Computed properties of Ca3BiPAs2 (P-6m2)

This crystal was built from Mg3BiPAs2 (P-6m2; itself a randomly generated crystal) by replacing Mg by Ca.

How was it computed?
VASP relaxed the cell in PBEsol, with PBE PAW potentials (P, Ca_sv, As, Bi_d), a 450 eV cutoff, Gaussian smearing of 0.1 eV. A copy was also relaxed with the machine-learned potential MACE-MPA-0.

Computing times, on virtual CPUs of a shared server
Method | k-points | Work | Runs | Total CPU time
PBEsol (VASP) | 9×9×3 | 5 cells of 7 atoms, relaxed | 40 | 28 min
MACE-MPA-0 | n/a | 5 cells of 7 atoms, relaxed, some with phonons and elastic constants | 129 | 0.8 min
This crystal was computed as one of a series. A total includes any relaxation, mostly from another method's geometry, and further runs for band edges, spin states, other properties or references, whose cells and meshes can differ.

A machine-learned potential finds that this structure, once disturbed, distorts and gains at least 280 meV per atom. The formation energy's elemental references include orthorhombic P.

What does the calculation predict?
Property | Method and value
Formation energy (eV/atom) | PBEsol gives −0.479, MACE-MPA-0 gives −0.551
Volume per atom (Å³) | PBEsol gives 35.04, MACE-MPA-0 gives 35.85
Bulk modulus (GPa) | MACE-MPA-0 gives 36

It has no band gap in PBEsol.

What is known of its stability?
At 0 K, MACE-MPA-0 finds no imaginary vibration in a supercell of 28 atoms.

Where are the atoms?
The crystal is hexagonal (P-6m2). Its primitive cell in JSON:
{"lattice_angstrom": [[4.9105, 0.0, 0.0], [-2.4552, 4.2526, 0.0], [0.0, 0.0, 11.7468]], "species": ["Ca", "Ca", "Ca", "P", "As", "As", "Bi"], "fractional": [[0.6667, 0.3333, 0.5], [0.0, 0.0, 0.234], [0.0, 0.0, 0.766], [0.0, 0.0, 0.0], [0.6667, 0.3333, 0.2692], [0.6667, 0.3333, 0.7308], [0.6667, 0.3333, 0.0]]}

Bi has 2 As at 3.16 and 3 P at 2.84 Å.